Relaxed structures from a DFT study of S at the coincidence interface of Rh(111) with TiN(001)

They can include metastable forms and reference structures, such as a clean host or a free molecule. Learned potentials proposed many of the starting structures, and made any amorphous part.

A periodic cell (N44Rh95STi44), relaxed in r2SCAN with the first 38 atoms held:
184
Lattice="-2.6874 9.3093 0 -10.7495 0 0 0.4083 1.3822 21.9983" pbc="T T T"
N -6.881 10.196 18.382
Ti -6.222 1.343 18.542
N -8.317 1.757 18.542
N -1.761 2.547 18.546
Ti -3.831 2.932 18.534
N -5.904 3.469 18.491
Ti -7.936 3.831 18.547
N -10.029 4.297 18.529
N -3.457 5.067 18.523
Ti -5.543 5.539 18.524
N -7.606 6.022 18.494
N -11.761 6.814 18.474
N -5.158 7.612 18.507
Ti -7.256 8.15 18.543
N -9.307 8.539 18.509
Ti -4.852 9.744 18.547
Ti -10.439 2.173 18.62
Ti -1.404 4.754 18.635
Ti -9.648 6.369 18.592
Ti -3.11 7.27 18.577
Ti -11.348 8.917 18.623
N -2.752 9.334 18.558
Rh -2.211 2.111 20.636
Rh -3.568 4.478 20.612
Rh -7.611 6.613 20.608
Rh -4.902 6.829 20.635
Rh -8.946 8.991 20.632
Rh -7.676 2.021 20.659
Rh -6.253 4.283 20.658
Rh -3.489 9.085 20.696
Rh -4.891 2.052 20.825
Rh -9.053 4.38 20.77
Rh -6.227 9.084 20.819
Rh -2.175 6.724 20.885
Rh -10.283 2.064 21.022
Rh -0.878 4.394 21.004
Rh -10.323 6.718 20.964
Rh -11.631 9.037 21.001
Rh -8.05 2.223 0.945
Rh -5.345 2.236 0.95
Rh -6.689 4.537 0.895
Rh -8.046 6.86 0.932
Rh -9.403 9.191 0.949
Rh -2.688 2.237 1.021
Rh -9.367 4.561 1.044
Rh -4.017 4.59 0.953
Rh -5.34 6.908 0.971
Rh -6.687 9.222 0.978
Rh -1.304 4.551 1.147
Rh -10.7 6.901 1.109
Rh -2.658 6.875 1.098
Rh -12.04 9.224 1.136
Rh -4.015 9.206 1.051
Rh -10.695 2.228 1.153
Rh -4.026 1.457 3.149
Rh -5.363 3.781 3.125
Rh -6.7 6.096 3.139
Rh -6.695 1.458 3.158
Rh -1.336 1.455 3.228
Rh -8.019 3.779 3.181
Rh -2.691 3.784 3.209
Rh -9.352 6.099 3.219
Rh -4.035 6.107 3.19
Rh -8.044 8.43 3.159
Rh -5.375 8.434 3.177
Rh -2.662 8.433 3.239
Rh -9.354 1.465 3.263
Rh -10.7 3.789 3.272
Rh -12.051 6.113 3.261
Rh -10.696 8.445 3.252
Rh -10.719 0.687 5.395
Rh -8.021 0.684 5.449
Rh -5.381 0.683 5.354
Rh -2.69 0.674 5.356
Rh -6.716 2.983 5.415
Rh -4.038 3.003 5.351
Rh -1.322 3.006 5.377
Rh -8.044 5.325 5.435
Rh -5.385 5.328 5.353
Rh -2.659 5.333 5.363
Rh -12.041 7.689 5.432
Rh -9.372 7.665 5.404
Rh -6.729 7.673 5.359
Rh -4.015 7.652 5.358
Rh -9.366 3.013 5.45
Rh -10.703 5.353 5.459
Rh -2.685 2.226 7.495
Rh -4.022 4.568 7.487
Rh -1.328 4.552 7.535
Rh -5.378 6.896 7.495
Rh -2.668 6.863 7.52
Rh -6.756 9.239 7.521
Rh -4.022 9.195 7.508
Rh -10.743 2.241 7.55
Rh -5.382 2.229 7.559
Rh -6.704 4.524 7.6
Rh -8.024 6.865 7.627
Rh -12.11 9.241 7.591
Rh -8.017 2.234 7.703
Rh -9.363 4.57 7.715
Rh -10.709 6.94 7.684
S -9.25 8.726 8.322
Rh -1.331 1.438 9.729
Rh -3.986 1.462 9.695
Rh -10.814 3.752 9.746
Rh -5.307 3.787 9.725
Rh -2.677 3.767 9.704
Rh -4.037 6.101 9.684
Rh -5.362 8.421 9.683
Rh -9.454 1.452 9.767
Rh -6.643 6.069 9.782
Rh -1.423 6.066 9.771
Rh -2.72 8.414 9.757
Rh -6.656 1.465 10.086
Rh -8.066 3.767 10.094
Rh -9.466 6.077 10.136
Rh -7.963 8.365 10.124
Rh -10.828 8.468 10.079
Ti -1.732 2.628 12
Ti -3.434 5.081 11.957
Ti -5.109 7.572 11.987
Ti -4.124 0.835 12.095
Ti -8.373 1.75 12.125
Ti -5.868 3.409 12.098
Ti -10.073 4.258 12.114
Ti -7.593 5.964 12.116
Ti -11.802 6.825 12.101
Ti -2.742 9.437 12.07
N -6.271 1.317 12.203
N -7.967 3.849 12.214
N -9.676 6.37 12.226
N -7.223 8.07 12.231
Ti -9.335 8.527 12.243
N -11.384 8.914 12.195
N -10.422 2.178 12.319
N -3.803 2.991 12.309
N -1.379 4.697 12.34
N -5.504 5.516 12.309
N -3.083 7.218 12.318
N -4.784 9.77 12.289
Ti -6.266 1.331 14.304
N -8.342 1.735 14.281
Ti -10.426 2.168 14.338
N -1.738 2.579 14.316
Ti -3.795 3 14.29
N -5.89 3.424 14.273
Ti -7.974 3.851 14.318
N -10.052 4.276 14.294
Ti -1.383 4.712 14.315
N -3.444 5.112 14.321
Ti -5.511 5.535 14.298
N -7.603 5.963 14.276
Ti -9.687 6.367 14.312
N -11.761 6.814 14.287
Ti -3.092 7.237 14.298
N -5.154 7.652 14.284
Ti -7.219 8.071 14.297
N -9.318 8.505 14.289
Ti -11.414 8.924 14.328
N -2.717 9.352 14.291
Ti -4.774 9.763 14.295
N -6.865 10.194 14.254
N -6.266 1.325 16.42
Ti -8.345 1.736 16.416
Ti -1.739 2.579 16.448
N -3.815 3.002 16.439
Ti -5.896 3.447 16.392
N -7.973 3.859 16.436
Ti -10.049 4.274 16.443
N -5.525 5.542 16.44
Ti -7.609 5.996 16.402
N -9.681 6.398 16.441
Ti -11.759 6.815 16.439
Ti -5.156 7.634 16.416
N -7.236 8.086 16.425
Ti -9.32 8.524 16.381
Ti -2.72 9.352 16.437
N -4.792 9.764 16.443
Ti -6.864 10.186 16.364
N -10.415 2.158 16.485
N -1.373 4.688 16.483
Ti -3.441 5.104 16.452
N -3.085 7.228 16.463
N -11.396 8.936 16.459

A periodic cell (N44Rh95STi44), relaxed in r2SCAN with the first 38 atoms held:
184
Lattice="-2.6874 9.3093 0 -10.7495 0 0 0.4083 1.3822 21.9983" pbc="T T T"
N -6.881 10.196 18.382
Ti -6.222 1.343 18.542
N -8.317 1.757 18.542
N -1.761 2.547 18.546
Ti -3.831 2.932 18.534
N -5.904 3.469 18.491
Ti -7.936 3.831 18.547
N -10.029 4.297 18.529
N -3.457 5.067 18.523
Ti -5.543 5.539 18.524
N -7.606 6.022 18.494
N -11.761 6.814 18.474
N -5.158 7.612 18.507
Ti -7.256 8.15 18.543
N -9.307 8.539 18.509
Ti -4.852 9.744 18.547
Ti -10.439 2.173 18.62
Ti -1.404 4.754 18.635
Ti -9.648 6.369 18.592
Ti -3.11 7.27 18.577
Ti -11.348 8.917 18.623
N -2.752 9.334 18.558
Rh -2.211 2.111 20.636
Rh -3.568 4.478 20.612
Rh -7.611 6.613 20.608
Rh -4.902 6.829 20.635
Rh -8.946 8.991 20.632
Rh -7.676 2.021 20.659
Rh -6.253 4.283 20.658
Rh -3.489 9.085 20.696
Rh -4.891 2.052 20.825
Rh -9.053 4.38 20.77
Rh -6.227 9.084 20.819
Rh -2.175 6.724 20.885
Rh -10.283 2.064 21.022
Rh -0.878 4.394 21.004
Rh -10.323 6.718 20.964
Rh -11.631 9.037 21.001
Rh -6.676 4.546 0.891
Rh -8.035 6.871 0.942
Rh -8.035 2.224 0.958
Rh -5.333 2.238 0.954
Rh -2.676 2.24 1.025
Rh -9.353 4.566 1.038
Rh -4.011 4.594 0.951
Rh -5.33 6.916 0.972
Rh -9.391 9.198 0.959
Rh -6.677 9.229 0.985
Rh -1.293 4.557 1.145
Rh -10.685 6.908 1.115
Rh -2.647 6.887 1.105
Rh -12.026 9.231 1.142
Rh -4.007 9.213 1.058
Rh -10.686 2.233 1.152
Rh -5.35 3.787 3.127
Rh -6.684 6.108 3.148
Rh -6.675 1.463 3.181
Rh -4.013 1.46 3.172
Rh -1.317 1.459 3.23
Rh -7.99 3.796 3.167
Rh -2.688 3.797 3.196
Rh -9.334 6.12 3.238
Rh -4.023 6.114 3.188
Rh -8.026 8.44 3.181
Rh -5.358 8.442 3.185
Rh -2.643 8.437 3.241
Rh -9.328 1.472 3.279
Rh -10.676 3.798 3.253
Rh -12.032 6.116 3.263
Rh -10.677 8.451 3.272
Rh -10.691 0.673 5.426
Rh -5.355 0.684 5.412
Rh -2.661 0.67 5.373
Rh -9.307 3.027 5.448
Rh -6.678 3.011 5.418
Rh -4.016 3.019 5.355
Rh -1.317 3.015 5.354
Rh -5.354 5.34 5.36
Rh -10.677 5.38 5.438
Rh -8.002 5.354 5.432
Rh -2.653 5.351 5.356
Rh -12.026 7.684 5.437
Rh -6.7 7.672 5.385
Rh -3.991 7.661 5.364
Rh -7.996 0.682 5.497
Rh -9.347 7.672 5.497
S -10.696 2.689 7.21
Rh -2.68 2.213 7.506
Rh -3.986 4.585 7.494
Rh -1.309 4.572 7.537
Rh -5.346 6.899 7.517
Rh -2.643 6.895 7.522
Rh -4 9.192 7.521
Rh -5.334 2.236 7.586
Rh -6.673 4.57 7.604
Rh -12.04 9.218 7.627
Rh -6.692 9.223 7.564
Rh -9.327 4.603 7.729
Rh -10.692 6.928 7.707
Rh -8.011 6.897 7.696
Rh -7.937 2.229 7.761
Rh -9.338 9.207 7.793
Rh -3.934 1.468 9.727
Rh -1.261 1.483 9.659
Rh -5.266 3.794 9.741
Rh -2.632 3.774 9.709
Rh -3.996 6.111 9.696
Rh -5.313 8.444 9.715
Rh -2.681 8.44 9.742
Rh -9.446 1.486 9.77
Rh -10.767 3.744 9.785
Rh -12.12 6.09 9.755
Rh -6.616 6.092 9.795
Rh -7.92 8.403 10.029
Rh -10.799 8.478 10.04
Rh -6.615 1.439 10.086
Rh -8.028 3.773 10.092
Rh -9.411 6.142 10.094
Ti -1.755 2.588 11.949
Ti -3.443 5.063 11.965
Ti -5.127 7.56 12.03
Ti -4.141 0.827 12.102
Ti -8.386 1.723 12.086
Ti -5.88 3.411 12.103
Ti -10.106 4.258 12.076
Ti -7.61 5.953 12.128
Ti -11.814 6.845 12.094
Ti -2.774 9.425 12.085
N -6.282 1.317 12.194
N -7.988 3.841 12.207
N -9.69 6.36 12.202
N -7.261 8.071 12.175
Ti -9.335 8.512 12.175
N -11.394 8.912 12.181
N -10.441 2.159 12.32
N -3.816 2.984 12.314
N -1.394 4.685 12.339
N -5.522 5.508 12.295
N -3.095 7.216 12.304
N -4.8 9.767 12.308
Ti -6.283 1.325 14.293
N -8.352 1.729 14.274
Ti -10.435 2.165 14.328
N -1.747 2.572 14.325
Ti -3.799 2.989 14.289
N -5.903 3.418 14.27
Ti -7.992 3.841 14.306
N -10.064 4.27 14.292
Ti -1.391 4.703 14.304
N -3.455 5.106 14.315
Ti -5.526 5.527 14.299
N -7.616 5.958 14.266
Ti -9.7 6.364 14.302
N -11.769 6.809 14.278
Ti -3.097 7.229 14.298
N -5.168 7.645 14.273
Ti -7.242 8.073 14.293
N -9.328 8.5 14.264
Ti -11.413 8.919 14.316
N -2.725 9.343 14.292
Ti -4.787 9.756 14.3
N -6.878 10.186 14.251
N -6.272 1.321 16.415
Ti -8.351 1.73 16.414
N -3.821 2.999 16.438
Ti -5.903 3.444 16.388
N -7.979 3.855 16.431
Ti -10.054 4.271 16.442
Ti -3.445 5.1 16.448
N -5.53 5.539 16.437
Ti -7.617 5.997 16.391
N -9.687 6.396 16.435
Ti -11.763 6.814 16.434
Ti -5.161 7.629 16.406
N -7.244 8.084 16.418
Ti -9.326 8.52 16.378
Ti -2.723 9.35 16.433
N -4.797 9.762 16.446
Ti -6.874 10.182 16.361
N -10.42 2.155 16.483
Ti -1.741 2.576 16.451
N -1.377 4.685 16.481
N -3.089 7.224 16.461
N -11.4 8.933 16.453

A periodic cell (N44Rh96STi44), relaxed in r2SCAN with the first 38 atoms held:
185
Lattice="-2.6874 9.3093 0 -10.7495 0 0 0.4083 1.3822 21.9983" pbc="T T T"
N -6.881 10.196 18.382
Ti -6.222 1.343 18.542
N -8.317 1.757 18.542
N -1.761 2.547 18.546
Ti -3.831 2.932 18.534
N -5.904 3.469 18.491
Ti -7.936 3.831 18.547
N -10.029 4.297 18.529
N -3.457 5.067 18.523
Ti -5.543 5.539 18.524
N -7.606 6.022 18.494
N -11.761 6.814 18.474
N -5.158 7.612 18.507
Ti -7.256 8.15 18.543
N -9.307 8.539 18.509
Ti -4.852 9.744 18.547
Ti -10.439 2.173 18.62
Ti -1.404 4.754 18.635
Ti -9.648 6.369 18.592
Ti -3.11 7.27 18.577
Ti -11.348 8.917 18.623
N -2.752 9.334 18.558
Rh -2.211 2.111 20.636
Rh -3.568 4.478 20.612
Rh -7.611 6.613 20.608
Rh -4.902 6.829 20.635
Rh -8.946 8.991 20.632
Rh -7.676 2.021 20.659
Rh -6.253 4.283 20.658
Rh -3.489 9.085 20.696
Rh -4.891 2.052 20.825
Rh -9.053 4.38 20.77
Rh -6.227 9.084 20.819
Rh -2.175 6.724 20.885
Rh -10.283 2.064 21.022
Rh -0.878 4.394 21.004
Rh -10.323 6.718 20.964
Rh -11.631 9.037 21.001
Rh -8.046 2.227 0.94
Rh -5.339 2.242 0.942
Rh -6.684 4.543 0.887
Rh -4.014 4.592 0.947
Rh -8.042 6.866 0.929
Rh -9.4 9.195 0.938
Rh -2.682 2.245 1.007
Rh -9.359 4.561 1.024
Rh -5.336 6.913 0.964
Rh -6.682 9.23 0.971
Rh -4.017 9.213 1.034
Rh -10.7 2.236 1.132
Rh -1.3 4.557 1.136
Rh -10.694 6.905 1.098
Rh -2.658 6.881 1.088
Rh -12.038 9.231 1.121
Rh -6.686 1.472 3.137
Rh -4.02 1.467 3.139
Rh -5.356 3.789 3.115
Rh -6.69 6.104 3.126
Rh -8.032 8.439 3.143
Rh -9.346 1.478 3.24
Rh -1.329 1.462 3.206
Rh -10.691 3.791 3.247
Rh -8.01 3.787 3.161
Rh -2.687 3.791 3.194
Rh -12.051 6.116 3.241
Rh -9.346 6.109 3.201
Rh -4.03 6.114 3.176
Rh -5.365 8.443 3.161
Rh -2.662 8.444 3.214
Rh -10.698 8.453 3.225
Rh -5.343 0.698 5.329
Rh -2.671 0.689 5.337
Rh -4.022 3.022 5.335
Rh -5.37 5.34 5.338
Rh -2.658 5.343 5.346
Rh -6.707 7.684 5.342
Rh -4.008 7.668 5.331
Rh -10.714 0.703 5.371
Rh -8.045 0.702 5.391
Rh -9.354 3.028 5.43
Rh -6.699 3.006 5.391
Rh -1.314 3.015 5.354
Rh -10.692 5.34 5.407
Rh -8.033 5.326 5.391
Rh -12.058 7.703 5.388
Rh -9.365 7.673 5.365
Rh -2.661 2.244 7.484
Rh -10.732 2.259 7.534
Rh -4.004 4.582 7.477
Rh -1.325 4.552 7.519
Rh -7.947 6.846 7.548
Rh -10.824 6.861 7.544
Rh -5.342 6.913 7.482
Rh -2.683 6.897 7.501
Rh -6.69 9.241 7.542
Rh -4.002 9.221 7.48
Rh -9.369 9.421 7.513
Rh -5.322 2.277 7.557
Rh -6.682 4.549 7.576
Rh -12.083 9.262 7.614
Rh -8.031 2.298 7.729
Rh -9.356 4.57 7.706
S -9.402 7.816 8.906
Rh -3.953 1.476 9.696
Rh -1.32 1.457 9.715
Rh -5.291 3.777 9.726
Rh -2.663 3.774 9.703
Rh -4.025 6.098 9.684
Rh -5.289 8.426 9.659
Rh -2.753 8.43 9.72
Rh -9.47 1.494 9.787
Rh -10.815 3.768 9.753
Rh -6.594 6.045 9.784
Rh -1.442 6.069 9.767
Rh -6.625 1.428 10.119
Rh -8.043 3.757 10.116
Rh -9.449 6.033 10.215
Rh -7.774 8.389 10.23
Rh -10.979 8.527 10.226
Ti -1.744 2.612 11.975
Ti -3.436 5.066 11.962
Ti -5.103 7.559 12.037
Ti -8.365 1.741 12.134
Ti -5.873 3.404 12.107
Ti -7.586 5.933 12.146
Ti -11.815 6.797 12.133
Ti -2.749 9.437 12.112
Ti -4.129 0.858 12.158
N -6.275 1.31 12.222
N -7.969 3.834 12.234
Ti -10.093 4.214 12.202
N -10.432 2.165 12.333
N -3.808 2.98 12.323
N -5.506 5.507 12.317
N -9.682 6.355 12.286
N -3.086 7.207 12.331
N -7.218 8.067 12.252
Ti -9.336 8.495 12.315
N -11.404 8.917 12.272
N -4.789 9.768 12.307
N -1.385 4.682 12.357
Ti -6.271 1.332 14.317
N -8.345 1.73 14.299
N -1.742 2.571 14.335
Ti -3.795 3 14.307
N -5.891 3.417 14.283
Ti -7.969 3.841 14.338
N -10.058 4.263 14.317
Ti -1.396 4.699 14.337
N -3.448 5.105 14.33
Ti -5.508 5.525 14.315
N -7.602 5.952 14.292
Ti -9.694 6.353 14.338
N -11.767 6.801 14.308
Ti -3.096 7.227 14.318
N -5.155 7.644 14.289
Ti -7.216 8.059 14.314
N -9.321 8.497 14.317
Ti -11.423 8.921 14.344
N -2.724 9.345 14.307
Ti -4.777 9.761 14.313
N -6.869 10.19 14.271
Ti -10.432 2.156 14.362
N -6.268 1.323 16.429
Ti -8.346 1.734 16.432
N -3.817 2.998 16.447
Ti -5.899 3.443 16.4
N -7.974 3.854 16.447
Ti -10.05 4.269 16.447
N -5.526 5.538 16.447
Ti -7.606 5.989 16.414
Ti -5.157 7.629 16.42
N -7.237 8.082 16.431
Ti -9.322 8.521 16.392
Ti -2.723 9.35 16.446
Ti -6.864 10.185 16.37
N -10.417 2.153 16.496
Ti -1.741 2.576 16.459
N -1.376 4.684 16.493
Ti -3.444 5.099 16.46
N -9.683 6.394 16.454
Ti -11.766 6.81 16.452
N -3.086 7.223 16.472
N -11.4 8.934 16.47
N -4.794 9.762 16.452

A periodic cell (N44Rh95STi44), relaxed in r2SCAN with the first 38 atoms held:
184
Lattice="-2.6874 9.3093 0 -10.7495 0 0 0.4083 1.3822 21.9983" pbc="T T T"
N -6.881 10.196 18.382
Ti -6.222 1.343 18.542
N -8.317 1.757 18.542
N -1.761 2.547 18.546
Ti -3.831 2.932 18.534
N -5.904 3.469 18.491
Ti -7.936 3.831 18.547
N -10.029 4.297 18.529
N -3.457 5.067 18.523
Ti -5.543 5.539 18.524
N -7.606 6.022 18.494
N -11.761 6.814 18.474
N -5.158 7.612 18.507
Ti -7.256 8.15 18.543
N -9.307 8.539 18.509
Ti -4.852 9.744 18.547
Ti -10.439 2.173 18.62
Ti -1.404 4.754 18.635
Ti -9.648 6.369 18.592
Ti -3.11 7.27 18.577
Ti -11.348 8.917 18.623
N -2.752 9.334 18.558
Rh -2.211 2.111 20.636
Rh -3.568 4.478 20.612
Rh -7.611 6.613 20.608
Rh -4.902 6.829 20.635
Rh -8.946 8.991 20.632
Rh -7.676 2.021 20.659
Rh -6.253 4.283 20.658
Rh -3.489 9.085 20.696
Rh -4.891 2.052 20.825
Rh -9.053 4.38 20.77
Rh -6.227 9.084 20.819
Rh -2.175 6.724 20.885
Rh -10.283 2.064 21.022
Rh -0.878 4.394 21.004
Rh -10.323 6.718 20.964
Rh -11.631 9.037 21.001
Rh -6.69 4.515 0.901
Rh -8.048 6.839 0.938
Rh -8.05 2.198 0.966
Rh -5.345 2.213 0.964
Rh -2.683 2.216 1.026
Rh -9.368 4.538 1.046
Rh -4.017 4.568 0.957
Rh -5.343 6.889 0.976
Rh -9.402 9.169 0.955
Rh -6.69 9.202 0.989
Rh -10.7 6.88 1.121
Rh -2.658 6.857 1.102
Rh -12.041 9.203 1.147
Rh -4.017 9.186 1.056
Rh -10.701 2.21 1.16
Rh -1.304 4.532 1.152
Rh -5.362 3.746 3.129
Rh -6.703 6.069 3.146
Rh -6.688 1.42 3.184
Rh -4.028 1.419 3.175
Rh -1.334 1.42 3.24
Rh -2.689 3.748 3.216
Rh -8.019 3.752 3.193
Rh -9.354 6.081 3.243
Rh -4.034 6.078 3.194
Rh -8.042 8.398 3.182
Rh -5.375 8.406 3.191
Rh -2.659 8.404 3.249
Rh -9.344 1.433 3.285
Rh -10.696 3.756 3.279
Rh -12.05 6.081 3.269
Rh -10.694 8.412 3.274
Rh -5.38 5.286 5.348
Rh -10.716 0.642 5.411
Rh -5.37 0.629 5.415
Rh -2.681 0.626 5.381
Rh -6.711 2.958 5.418
Rh -4.034 2.959 5.363
Rh -1.315 2.966 5.389
Rh -8.043 5.299 5.447
Rh -2.664 5.291 5.37
Rh -12.047 7.638 5.441
Rh -6.724 7.625 5.383
Rh -4.012 7.613 5.362
Rh -8.02 0.644 5.488
Rh -9.362 2.979 5.47
Rh -10.705 5.313 5.462
Rh -9.373 7.625 5.498
Rh -2.671 2.19 7.517
Rh -4.018 4.509 7.487
Rh -1.325 4.512 7.542
Rh -5.38 6.83 7.501
Rh -2.652 6.825 7.524
Rh -4.008 9.167 7.549
Rh -10.735 2.191 7.568
Rh -5.376 2.17 7.565
Rh -6.713 4.49 7.583
Rh -12.069 9.176 7.618
Rh -6.724 9.18 7.609
Rh -8.016 2.196 7.736
Rh -9.366 4.534 7.716
Rh -8.059 6.839 7.702
Rh -10.724 6.868 7.714
Rh -9.378 9.165 7.778
S -5.17 8.088 9.461
Rh -3.984 1.476 9.717
Rh -5.309 3.717 9.727
Rh -2.668 3.732 9.726
Rh -4.02 6.011 9.683
Rh -9.47 1.392 9.79
Rh -1.332 1.443 9.782
Rh -10.811 3.711 9.768
Rh -6.673 5.968 9.775
Rh -1.393 6.029 9.777
Rh -2.735 8.367 9.786
Rh -10.85 8.417 10.031
Rh -6.655 1.368 10.074
Rh -8.077 3.71 10.093
Rh -9.446 6.087 10.099
Rh -7.861 8.353 10.051
Ti -1.733 2.65 12.025
Ti -3.435 5.089 11.991
Ti -4.152 0.884 12.113
Ti -8.373 1.766 12.112
Ti -5.885 3.454 12.103
Ti -10.077 4.28 12.101
Ti -7.612 5.992 12.132
Ti -11.812 6.86 12.109
Ti -9.328 8.542 12.135
Ti -2.745 9.463 12.092
N -6.276 1.346 12.186
N -7.975 3.87 12.209
N -9.68 6.385 12.202
Ti -5.112 7.615 12.212
N -7.232 8.103 12.153
N -11.381 8.93 12.176
N -4.795 9.776 12.225
N -10.422 2.201 12.33
N -3.812 3.023 12.312
N -1.385 4.718 12.337
N -5.516 5.554 12.274
N -3.091 7.253 12.286
N -4.183 0.903 14.244
Ti -6.274 1.339 14.29
N -8.342 1.749 14.275
Ti -10.42 2.182 14.336
N -1.742 2.594 14.307
Ti -3.805 3.016 14.293
N -5.899 3.44 14.269
Ti -7.984 3.864 14.315
N -10.055 4.293 14.292
Ti -1.381 4.724 14.313
N -3.45 5.133 14.312
Ti -5.521 5.544 14.3
N -7.61 5.982 14.266
Ti -9.696 6.39 14.3
N -11.76 6.829 14.278
Ti -3.076 7.244 14.308
N -5.159 7.671 14.263
Ti -7.252 8.098 14.285
N -9.321 8.522 14.254
Ti -11.401 8.937 14.311
N -2.717 9.369 14.284
Ti -4.779 9.803 14.292
N -6.268 1.331 16.413
Ti -8.346 1.738 16.414
Ti -1.739 2.585 16.443
N -3.818 3.01 16.437
Ti -5.901 3.458 16.387
N -7.976 3.867 16.434
Ti -10.05 4.283 16.443
Ti -3.441 5.107 16.447
N -5.527 5.547 16.436
Ti -7.615 6.008 16.391
N -9.683 6.406 16.433
Ti -11.761 6.826 16.432
Ti -5.158 7.644 16.368
N -7.243 8.096 16.413
Ti -9.319 8.53 16.38
N -11.396 8.944 16.45
Ti -2.721 9.361 16.43
N -4.793 9.774 16.434
Ti -6.869 10.195 16.356
N -10.416 2.165 16.483
N -1.374 4.696 16.48
N -3.083 7.237 16.459

A periodic cell (N44Rh95STi44), relaxed in r2SCAN with the first 38 atoms held:
184
Lattice="-2.6874 9.3093 0 -10.7495 0 0 0.4083 1.3822 21.9983" pbc="T T T"
N -6.881 10.196 18.382
Ti -6.222 1.343 18.542
N -8.317 1.757 18.542
N -1.761 2.547 18.546
Ti -3.831 2.932 18.534
N -5.904 3.469 18.491
Ti -7.936 3.831 18.547
N -10.029 4.297 18.529
N -3.457 5.067 18.523
Ti -5.543 5.539 18.524
N -7.606 6.022 18.494
N -11.761 6.814 18.474
N -5.158 7.612 18.507
Ti -7.256 8.15 18.543
N -9.307 8.539 18.509
Ti -4.852 9.744 18.547
Ti -10.439 2.173 18.62
Ti -1.404 4.754 18.635
Ti -9.648 6.369 18.592
Ti -3.11 7.27 18.577
Ti -11.348 8.917 18.623
N -2.752 9.334 18.558
Rh -2.211 2.111 20.636
Rh -3.568 4.478 20.612
Rh -7.611 6.613 20.608
Rh -4.902 6.829 20.635
Rh -8.946 8.991 20.632
Rh -7.676 2.021 20.659
Rh -6.253 4.283 20.658
Rh -3.489 9.085 20.696
Rh -4.891 2.052 20.825
Rh -9.053 4.38 20.77
Rh -6.227 9.084 20.819
Rh -2.175 6.724 20.885
Rh -10.283 2.064 21.022
Rh -0.878 4.394 21.004
Rh -10.323 6.718 20.964
Rh -11.631 9.037 21.001
Rh -6.699 4.515 0.908
Rh -8.058 6.837 0.938
Rh -8.06 2.197 0.96
Rh -5.358 2.208 0.967
Rh -2.695 2.213 1.023
Rh -4.027 4.564 0.964
Rh -5.353 6.884 0.977
Rh -9.415 9.165 0.954
Rh -6.702 9.199 0.992
Rh -9.382 4.535 1.054
Rh -10.713 6.877 1.127
Rh -2.668 6.855 1.103
Rh -4.026 9.184 1.056
Rh -10.714 2.205 1.164
Rh -1.317 4.528 1.155
Rh -12.054 9.201 1.151
Rh -5.38 3.741 3.144
Rh -6.709 1.417 3.182
Rh -4.044 1.416 3.175
Rh -1.348 1.414 3.245
Rh -8.039 3.747 3.19
Rh -2.704 3.743 3.224
Rh -9.372 6.08 3.248
Rh -6.72 6.069 3.152
Rh -4.049 6.074 3.198
Rh -8.061 8.397 3.182
Rh -5.388 8.402 3.192
Rh -9.364 1.426 3.292
Rh -10.708 3.753 3.281
Rh -12.067 6.076 3.274
Rh -10.713 8.409 3.28
Rh -2.676 8.399 3.254
Rh -5.397 0.628 5.412
Rh -2.703 0.625 5.382
Rh 0.009 0.637 5.424
Rh -6.734 2.953 5.42
Rh -4.054 2.952 5.363
Rh -1.336 2.959 5.397
Rh -8.068 5.284 5.446
Rh -5.4 5.278 5.363
Rh -2.681 5.281 5.378
Rh -6.747 7.615 5.377
Rh -4.033 7.607 5.372
Rh -8.046 0.635 5.498
Rh -9.39 2.965 5.486
Rh -10.727 5.3 5.469
Rh -12.07 7.629 5.451
Rh -9.397 7.618 5.497
Rh -2.682 2.163 7.541
Rh -4.043 4.519 7.498
Rh -1.343 4.502 7.549
Rh -5.397 6.831 7.493
Rh -2.691 6.812 7.536
Rh -4.036 9.136 7.547
Rh -10.771 2.161 7.605
Rh -5.418 2.153 7.592
Rh -6.742 4.486 7.592
Rh -6.751 9.144 7.596
Rh -12.105 9.158 7.643
Rh -8.056 2.184 7.737
Rh -9.393 4.514 7.729
Rh -10.746 6.848 7.713
Rh -8.074 6.823 7.682
Rh -9.41 9.136 7.778
S -4.024 1.72 9.44
Rh -5.353 3.735 9.742
Rh -2.695 3.747 9.742
Rh -4.064 6.032 9.703
Rh -5.372 8.296 9.677
Rh -9.519 1.368 9.82
Rh -10.85 3.692 9.773
Rh -6.681 6.002 9.765
Rh -1.432 6.014 9.777
Rh -2.747 8.334 9.798
Rh -1.407 1.323 9.896
Rh -7.975 8.292 10.021
Rh -10.86 8.397 10.048
Rh -6.72 1.345 10.079
Rh -8.11 3.7 10.091
Rh -9.486 6.051 10.1
Ti -3.426 5.104 11.979
Ti -5.099 7.581 12.017
Ti -8.363 1.772 12.116
Ti -1.7 2.683 12.119
Ti -5.877 3.448 12.123
Ti -10.052 4.28 12.112
Ti -7.603 5.988 12.102
Ti -11.792 6.842 12.102
N -7.248 8.116 12.139
Ti -2.719 9.461 12.1
Ti -4.123 0.889 12.196
N -6.245 1.344 12.178
N -7.959 3.873 12.21
N -9.67 6.384 12.204
Ti -9.333 8.561 12.16
N -11.373 8.928 12.187
N -4.778 9.827 12.161
N -10.399 2.206 12.333
N -3.796 2.998 12.28
N -1.366 4.73 12.341
N -5.503 5.542 12.3
N -3.071 7.245 12.297
N -4.17 0.902 14.227
Ti -6.272 1.335 14.289
N -8.331 1.751 14.278
Ti -10.407 2.184 14.345
N -1.731 2.601 14.302
Ti -3.798 3.039 14.294
N -5.888 3.445 14.27
Ti -7.97 3.87 14.318
N -10.042 4.297 14.296
Ti -1.37 4.742 14.324
N -3.441 5.132 14.311
Ti -5.518 5.565 14.295
N -7.601 5.985 14.262
Ti -9.679 6.394 14.305
N -11.754 6.833 14.281
Ti -3.084 7.255 14.295
N -5.154 7.678 14.254
Ti -7.227 8.089 14.265
N -9.312 8.522 14.26
Ti -11.399 8.928 14.316
N -2.71 9.369 14.279
Ti -4.769 9.773 14.28
Ti -6.863 10.195 16.329
N -6.264 1.332 16.413
Ti -8.339 1.74 16.415
Ti -1.738 2.587 16.431
N -3.814 3.011 16.433
Ti -5.894 3.457 16.384
N -7.97 3.868 16.435
Ti -10.044 4.284 16.442
Ti -3.441 5.114 16.446
N -5.523 5.552 16.436
Ti -7.608 6.01 16.394
N -9.678 6.409 16.435
Ti -11.756 6.826 16.438
Ti -5.154 7.644 16.4
N -7.236 8.094 16.406
Ti -9.316 8.532 16.381
Ti -2.721 9.361 16.425
N -4.789 9.773 16.423
N -10.411 2.166 16.484
N -1.37 4.699 16.481
N -3.083 7.237 16.456
N -11.392 8.944 16.451
